Relaxed surfaces of ZnCu7K2S6 (Cmm2)

Miller indices refer to the conventional cell with roughly a = 7.8 Å, b = 7.8 Å, c = 9.3 Å. A slab's termination, or an adsorbate's site, needn't be the most stable one. Unless it was free, the lattice is the bulk crystal's, which may come from another functional.

A (011) slab (21 Cu, 6 K, 18 S and 3 Zn atoms), relaxed in r2SCAN with the first 30 atoms held:
48
Lattice="7.6959 0 0 0 12.2216 0 0 0 23.4614" pbc="T T F"
S 0 4.646 7.118
Cu 1.794 5.947 7.237
Cu 5.902 5.947 7.237
S 1.924 8.24 7.176
S 5.771 8.24 7.176
Cu 0 2.38 7.26
Cu 3.848 2.576 7.388
S 3.848 4.873 7.363
K 0 11.041 7.456
K 3.848 11.013 7.484
S 1.959 1.431 7.607
S 5.737 1.431 7.607
Zn 3.848 7.301 8.05
Cu 0 7.55 8.153
Cu 1.809 3.632 8.499
Cu 5.887 3.632 8.499
Cu 1.924 8.509 9.522
Cu 5.772 8.509 9.522
Cu 0 4.898 9.974
Cu 3.848 4.885 9.984
S 1.925 10.729 10.202
S 5.771 10.729 10.202
K 0 1.269 10.445
K 3.848 1.265 10.44
S 0 7.331 10.481
S 3.848 7.33 10.48
S 1.918 3.951 10.744
S 5.778 3.951 10.744
Zn 0 9.712 11.029
Cu 3.848 9.71 11.031
Cu 1.733 6.122 11.568
Cu 5.963 6.122 11.568
Cu 1.949 11.502 12.23
Cu 5.747 11.502 12.23
Cu 3.848 6.957 12.787
K 3.848 3.602 13.404
S 0 9.653 13.431
K 0 3.593 13.458
Cu 0 7.011 13.516
S 3.848 9.663 13.534
Cu 1.931 8.507 13.643
Cu 5.765 8.507 13.643
S 1.92 0.876 13.748
S 5.776 0.876 13.748
Cu 0 11.894 13.778
S 2.011 6.227 13.883
S 5.685 6.227 13.883
Zn 3.848 11.923 13.964

A (011) slab with H added as an adsorbate (21 Cu, 1 H, 6 K, 18 S and 3 Zn atoms), relaxed in r2SCAN with the first 30 atoms held:
49
Lattice="7.6959 0 0 0 12.2216 0 0 0 23.4614" pbc="T T F"
Zn 3.848 11.947 7.003
S 1.958 6.237 7.138
S 5.738 6.237 7.138
S 1.921 0.897 7.231
S 5.775 0.897 7.231
Cu 0 11.925 7.195
Cu 1.931 8.53 7.342
Cu 5.765 8.53 7.342
S 3.848 9.68 7.42
K 0 3.631 7.532
K 3.848 3.627 7.548
S 0 9.679 7.53
Cu 0 7.052 7.708
Cu 3.848 6.999 8.032
Cu 1.952 11.497 8.727
Cu 5.743 11.497 8.727
Cu 1.924 6.152 9.522
Cu 5.772 6.152 9.522
Zn 0 9.712 9.932
Cu 3.848 9.71 9.931
S 1.918 3.951 10.217
S 5.778 3.951 10.217
K 0 1.269 10.516
K 3.848 1.265 10.522
S 0 7.331 10.48
S 3.848 7.33 10.482
S 1.925 10.729 10.76
S 5.771 10.729 10.76
Cu 0 4.898 10.987
Cu 3.848 4.885 10.978
Cu 1.99 8.477 11.417
Cu 5.713 8.491 11.421
Cu 6.019 3.584 12.433
Cu 1.839 4.089 12.486
Cu 0.012 7.593 12.772
Zn 3.822 7.252 12.935
S 5.791 1.408 13.292
Cu 3.919 2.659 13.529
K 3.94 10.86 13.454
K 7.654 10.945 13.506
Cu 0.103 2.331 13.683
S 3.803 4.913 13.67
Cu 5.993 5.873 13.663
S 5.764 8.18 13.776
S 1.925 8.325 13.795
S 2.08 1.288 13.918
S 0.079 4.581 13.977
Cu 1.707 6.099 13.953
H 2.186 1.522 15.242

A (011) slab with H added as an adsorbate (21 Cu, 1 H, 6 K, 18 S and 3 Zn atoms), relaxed in r2SCAN with the first 30 atoms held:
49
Lattice="7.6959 0 0 0 12.2216 0 0 0 23.4614" pbc="T T F"
S 0 4.646 7.118
Cu 1.794 5.947 7.237
Cu 5.902 5.947 7.237
S 1.924 8.24 7.176
S 5.771 8.24 7.176
Cu 0 2.38 7.26
Cu 3.848 2.576 7.388
S 3.848 4.873 7.363
K 0 11.041 7.456
K 3.848 11.013 7.484
S 1.959 1.431 7.607
S 5.737 1.431 7.607
Zn 3.848 7.301 8.05
Cu 0 7.55 8.153
Cu 1.809 3.632 8.499
Cu 5.887 3.632 8.499
Cu 1.924 8.509 9.522
Cu 5.772 8.509 9.522
Cu 0 4.898 9.974
Cu 3.848 4.885 9.984
S 1.925 10.729 10.202
S 5.771 10.729 10.202
K 0 1.269 10.445
K 3.848 1.265 10.44
S 0 7.331 10.481
S 3.848 7.33 10.48
S 1.918 3.951 10.744
S 5.778 3.951 10.744
Zn 0 9.712 11.029
Cu 3.848 9.71 11.031
Cu 1.918 6.213 10.817
Cu 5.903 6.075 11.536
Cu 2.019 11.418 12.283
Cu 5.52 10.937 12.463
Cu 3.95 7.127 12.835
Cu 0.177 7.165 12.939
S 5.804 1.021 13.387
K 0.021 3.669 13.416
K 3.935 3.685 13.364
Cu 2.235 9.002 13.354
S 0.132 9.751 13.422
S 1.914 0.986 13.608
Cu 7.637 12.017 13.596
Cu 5.895 8.595 13.746
S 2.072 6.377 13.841
S 5.877 6.358 13.811
Zn 3.893 12.199 13.943
S 4.107 9.893 14.059
H 2.103 6.829 15.114

A (011) slab with CH3 added as an adsorbate (1 C, 21 Cu, 3 H, 6 K, 18 S and 3 Zn atoms), relaxed in r2SCAN with the first 30 atoms held:
52
Lattice="7.6959 0 0 0 12.2216 0 0 0 23.4614" pbc="T T F"
Zn 3.848 11.947 7.003
S 1.958 6.237 7.138
S 5.738 6.237 7.138
S 1.921 0.897 7.231
S 5.775 0.897 7.231
Cu 0 11.925 7.195
Cu 1.931 8.53 7.342
Cu 5.765 8.53 7.342
S 3.848 9.68 7.42
K 0 3.631 7.532
K 3.848 3.627 7.548
S 0 9.679 7.53
Cu 0 7.052 7.708
Cu 3.848 6.999 8.032
Cu 1.952 11.497 8.727
Cu 5.743 11.497 8.727
Cu 1.924 6.152 9.522
Cu 5.772 6.152 9.522
Zn 0 9.712 9.932
Cu 3.848 9.71 9.931
S 1.918 3.951 10.217
S 5.778 3.951 10.217
K 0 1.269 10.516
K 3.848 1.265 10.522
S 0 7.331 10.48
S 3.848 7.33 10.482
S 1.925 10.729 10.76
S 5.771 10.729 10.76
Cu 0 4.898 10.987
Cu 3.848 4.885 10.978
Cu 2 8.494 11.434
Cu 5.696 8.494 11.434
Cu 1.944 3.382 12.341
Cu 5.752 3.382 12.341
Cu 0 7.533 12.763
Zn 3.848 7.296 12.965
S 1.895 1.447 13.504
S 5.801 1.447 13.504
S 3.848 4.847 13.525
K 0 11.02 13.486
K 3.848 11.001 13.458
Cu 3.848 2.47 13.7
Cu 1.815 5.894 13.717
Cu 5.881 5.894 13.717
Cu 0 2.593 13.847
S 1.908 8.242 13.785
S 5.788 8.242 13.785
S 0 4.781 14.392
C 0 5.062 16.203
H 0 6.134 16.391
H 0.892 4.604 16.623
H 6.804 4.604 16.623

A (011) slab with CH3 added as an adsorbate (1 C, 21 Cu, 3 H, 6 K, 18 S and 3 Zn atoms), relaxed in r2SCAN with the first 30 atoms held:
52
Lattice="7.6959 0 0 0 12.2216 0 0 0 23.4614" pbc="T T F"
S 0 4.646 7.118
Cu 1.794 5.947 7.237
Cu 5.902 5.947 7.237
S 1.924 8.24 7.176
S 5.771 8.24 7.176
Cu 0 2.38 7.26
Cu 3.848 2.576 7.388
S 3.848 4.873 7.363
K 0 11.041 7.456
K 3.848 11.013 7.484
S 1.959 1.431 7.607
S 5.737 1.431 7.607
Zn 3.848 7.301 8.05
Cu 0 7.55 8.153
Cu 1.809 3.632 8.499
Cu 5.887 3.632 8.499
Cu 1.924 8.509 9.522
Cu 5.772 8.509 9.522
Cu 0 4.898 9.974
Cu 3.848 4.885 9.984
S 1.925 10.729 10.202
S 5.771 10.729 10.202
K 0 1.269 10.445
K 3.848 1.265 10.44
S 0 7.331 10.481
S 3.848 7.33 10.48
S 1.918 3.951 10.744
S 5.778 3.951 10.744
Zn 0 9.712 11.029
Cu 3.848 9.71 11.031
Cu 2.057 6.116 11.512
Cu 5.652 6.123 11.501
Cu 2.348 11.24 12.416
Cu 5.347 11.244 12.415
Cu 0.003 7.084 12.849
S 1.986 0.999 13.362
S 5.711 1 13.363
K 3.85 3.713 13.4
S 0 9.889 13.438
K 0.001 3.599 13.462
Cu 3.849 7.315 13.479
S 3.85 9.739 13.501
Cu 0 12.188 13.548
Cu 1.844 8.673 13.601
Cu 5.855 8.669 13.6
S 1.893 6.364 13.808
S 5.807 6.363 13.803
Zn 3.847 0.222 14.65
C 3.847 11.95 16.536
H 2.959 11.364 16.776
H 4.73 11.356 16.775
H 3.852 0.613 17.177

A (011) slab with CH3 added as an adsorbate (1 C, 21 Cu, 3 H, 6 K, 18 S and 3 Zn atoms), relaxed in r2SCAN with the first 30 atoms held:
52
Lattice="7.6959 0 0 0 12.2216 0 0 0 23.4614" pbc="T T F"
S 0 4.646 7.118
Cu 1.794 5.947 7.237
Cu 5.902 5.947 7.237
S 1.924 8.24 7.176
S 5.771 8.24 7.176
Cu 0 2.38 7.26
Cu 3.848 2.576 7.388
S 3.848 4.873 7.363
K 0 11.041 7.456
K 3.848 11.013 7.484
S 1.959 1.431 7.607
S 5.737 1.431 7.607
Zn 3.848 7.301 8.05
Cu 0 7.55 8.153
Cu 1.809 3.632 8.499
Cu 5.887 3.632 8.499
Cu 1.924 8.509 9.522
Cu 5.772 8.509 9.522
Cu 0 4.898 9.974
Cu 3.848 4.885 9.984
S 1.925 10.729 10.202
S 5.771 10.729 10.202
K 0 1.269 10.445
K 3.848 1.265 10.44
S 0 7.331 10.481
S 3.848 7.33 10.48
S 1.918 3.951 10.744
S 5.778 3.951 10.744
Zn 0 9.712 11.029
Cu 3.848 9.71 11.031
Cu 1.925 6.222 10.901
Cu 5.458 6.082 11.661
Cu 1.952 11.487 12.234
Cu 5.758 11.521 12.22
Cu 0.099 6.895 12.786
K 3.858 3.529 13.381
K 7.67 3.482 13.357
Cu 1.989 8.574 13.395
S 0.024 9.608 13.424
S 3.951 9.566 13.501
Cu 5.853 8.383 13.635
Cu 3.849 6.913 13.652
S 1.943 0.807 13.8
S 5.779 0.825 13.8
Cu 0.004 11.849 13.786
S 5.891 6.117 13.911
Zn 3.865 11.829 13.959
S 1.82 6.173 14.069
C 1.391 6.594 15.807
H 0.365 6.275 15.981
H 1.467 7.668 15.962
H 2.078 6.075 16.472

A (011) slab (21 Cu, 6 K, 18 S and 3 Zn atoms), relaxed in r2SCAN with the first 30 atoms held:
48
Lattice="7.6959 0 0 0 12.2216 0 0 0 23.4614" pbc="T T F"
Zn 3.848 11.947 7.003
S 1.958 6.237 7.138
S 5.738 6.237 7.138
S 1.921 0.897 7.231
S 5.775 0.897 7.231
Cu 0 11.925 7.195
Cu 1.931 8.53 7.342
Cu 5.765 8.53 7.342
S 3.848 9.68 7.42
K 0 3.631 7.532
K 3.848 3.627 7.548
S 0 9.679 7.53
Cu 0 7.052 7.708
Cu 3.848 6.999 8.032
Cu 1.952 11.497 8.727
Cu 5.743 11.497 8.727
Cu 1.924 6.152 9.522
Cu 5.772 6.152 9.522
Zn 0 9.712 9.932
Cu 3.848 9.71 9.931
S 1.918 3.951 10.217
S 5.778 3.951 10.217
K 0 1.269 10.516
K 3.848 1.265 10.522
S 0 7.331 10.48
S 3.848 7.33 10.482
S 1.925 10.729 10.76
S 5.771 10.729 10.76
Cu 0 4.898 10.987
Cu 3.848 4.885 10.978
Cu 2.001 8.505 11.431
Cu 5.695 8.505 11.431
Cu 1.806 3.644 12.47
Cu 5.89 3.644 12.47
Cu 0 7.589 12.76
Zn 3.848 7.289 12.955
S 1.963 1.427 13.343
S 5.733 1.427 13.343
K 0 11.049 13.511
K 3.848 11.019 13.489
Cu 3.848 2.58 13.56
S 3.848 4.876 13.597
Cu 0 2.362 13.695
Cu 1.769 5.951 13.726
Cu 5.926 5.951 13.726
S 1.913 8.242 13.78
S 5.783 8.242 13.78
S 0 4.621 13.894
